Relaxed structures from a DFT study of an adlayer of N(CH3)2 on Al-terminated Al3Ti(110)

They can include metastable forms and reference structures, such as a clean host or a free molecule. Learned potentials proposed many of the starting structures, and made any amorphous part.

A slab (Al66C20H60N10Ti18), relaxed in rev-vdW-DF2 with the first 48 atoms held:
174
Lattice="10.842 0 0 -2.7105 12.9145 0 0 0 25" pbc="T T F"
Al 1.355 2.152 6
Al 4.066 2.152 6
Al 6.776 2.152 6
Al 9.487 2.152 6
Al -1.355 6.457 6
Al 1.355 6.457 6
Al 4.066 6.457 6
Al 6.776 6.457 6
Al -1.355 10.762 6
Al 1.355 10.762 6
Al 4.066 10.762 6
Al 6.776 10.762 6
Al 0 0 7.355
Ti 2.711 0 7.355
Al 5.421 0 7.355
Ti 8.132 0 7.355
Ti 0 4.305 7.355
Al 2.71 4.305 7.355
Ti 5.421 4.305 7.355
Al 8.132 4.305 7.355
Al 0 8.61 7.355
Ti 2.711 8.61 7.355
Al 5.421 8.61 7.355
Ti 8.131 8.61 7.355
Al 1.355 2.152 8.71
Al 4.066 2.152 8.71
Al 6.776 2.152 8.71
Al 9.487 2.152 8.71
Al -1.355 6.457 8.71
Al 1.355 6.457 8.71
Al 4.066 6.457 8.71
Al 6.776 6.457 8.71
Al -1.355 10.762 8.71
Al 1.355 10.762 8.71
Al 4.066 10.762 8.71
Al 6.776 10.762 8.71
Ti 0 0 10.066
Al 2.711 0 10.066
Ti 5.421 0 10.066
Al 8.132 0 10.066
Al 0 4.305 10.066
Ti 2.71 4.305 10.066
Al 5.421 4.305 10.066
Ti 8.132 4.305 10.066
Ti 0 8.61 10.066
Al 2.711 8.61 10.066
Ti 5.421 8.61 10.066
Al 8.131 8.61 10.066
Al -1.357 10.72 11.317
Al 4.064 10.72 11.317
Al 1.338 10.717 11.414
Al 6.759 10.718 11.414
Al 4.054 2.16 11.528
Al 9.475 2.16 11.528
Al -1.341 6.498 11.459
Al 1.357 6.493 11.456
Al 4.08 6.498 11.46
Al 6.777 6.493 11.456
Al 1.353 2.137 11.596
Al 6.774 2.137 11.595
Ti 2.723 8.652 12.729
Ti 8.143 8.652 12.729
Al 2.709 12.708 12.727
Al 8.131 12.708 12.728
Ti -0.008 12.798 12.689
Ti 5.413 12.798 12.688
Ti -0.005 4.355 12.79
Al 2.708 4.383 12.757
Ti 5.415 4.355 12.789
Al 8.129 4.383 12.757
Al 0.03 8.657 12.852
Al 5.451 8.657 12.852
Al -1.341 10.695 13.899
Al 4.08 10.696 13.899
H 3.655 0.88 14.14
H 9.076 0.881 14.139
Al 1.296 6.546 14.28
Al 4.051 6.52 14.279
Al 6.718 6.547 14.28
Al 9.472 6.52 14.28
Al 1.414 10.79 14.355
Al 6.835 10.79 14.356
H 1.891 0.457 14.544
H 7.311 0.46 14.542
Al 1.259 3.1 14.669
Al 6.68 3.102 14.669
Al 4.215 3.225 14.768
Al 9.637 3.226 14.767
C 2.86 0.853 14.945
C 8.28 0.855 14.944
H -0.065 0.708 15.143
H 5.356 0.708 15.143
N 2.743 2.195 15.545
N 8.164 2.197 15.544
H 3.234 0.144 15.677
H 8.652 0.145 15.676
N 2.659 6.314 15.724
N 8.08 6.314 15.725
N -0.056 7.054 15.698
N 5.366 7.054 15.697
H -0.912 9.011 15.776
H 4.51 9.012 15.777
H 2.666 8.4 15.902
H 8.087 8.399 15.905
H 0.827 8.991 15.898
H 6.249 8.989 15.896
C 0.084 1.044 16.184
C 5.506 1.044 16.184
C -0.068 8.442 16.186
C 5.355 8.441 16.186
N 0.05 2.519 16.253
N 5.47 2.52 16.254
H 1.792 4.465 16.279
H 3.571 4.502 16.332
H 7.213 4.464 16.28
H 8.992 4.501 16.331
N 1.421 11.094 16.251
N 6.842 11.094 16.252
H -0.021 5.097 16.398
H 5.399 5.096 16.398
H 1.03 0.589 16.498
H 6.452 0.59 16.497
C 2.66 5.107 16.509
C 8.081 5.106 16.509
H -0.595 11.665 16.458
H 4.826 11.665 16.461
C 2.658 7.522 16.565
C 8.079 7.521 16.567
H -2.062 10.362 16.574
H 3.359 10.362 16.574
H 4.747 0.544 16.794
H 10.166 0.545 16.792
C -0.047 6.11 16.813
C 5.375 6.109 16.812
C 2.759 2.104 17.025
C 8.18 2.105 17.024
C 2.491 10.714 17.139
C 7.912 10.714 17.14
C 0.276 11.398 17.072
C 5.697 11.398 17.073
H 1.782 7.593 17.21
H 3.521 7.585 17.228
H 7.203 7.591 17.212
H 8.942 7.583 17.23
H -0.139 8.468 17.286
H 5.285 8.467 17.286
H 1.901 1.58 17.434
H 3.632 1.566 17.38
H 7.321 1.582 17.433
H 9.052 1.567 17.379
H 2.779 3.09 17.482
H 8.201 3.091 17.482
H -0.923 6.193 17.466
H 0.815 6.227 17.48
H 4.498 6.192 17.465
H 6.236 6.226 17.479
H 2.633 5.3 17.596
H 8.055 5.298 17.596
C 0.057 3.017 17.657
C 5.477 3.017 17.658
H -0.025 10.544 17.717
H 5.397 10.544 17.718
H 2.184 9.9 17.838
H 7.605 9.9 17.838
H 2.824 11.557 17.788
H 8.244 11.558 17.788
H 0.477 12.238 17.78
H 5.9 12.237 17.782
H 0.946 3.606 17.912
H 6.366 3.606 17.913
H 4.615 3.657 17.886
H 10.037 3.657 17.884
H 0.021 2.173 18.366
H 5.441 2.172 18.367
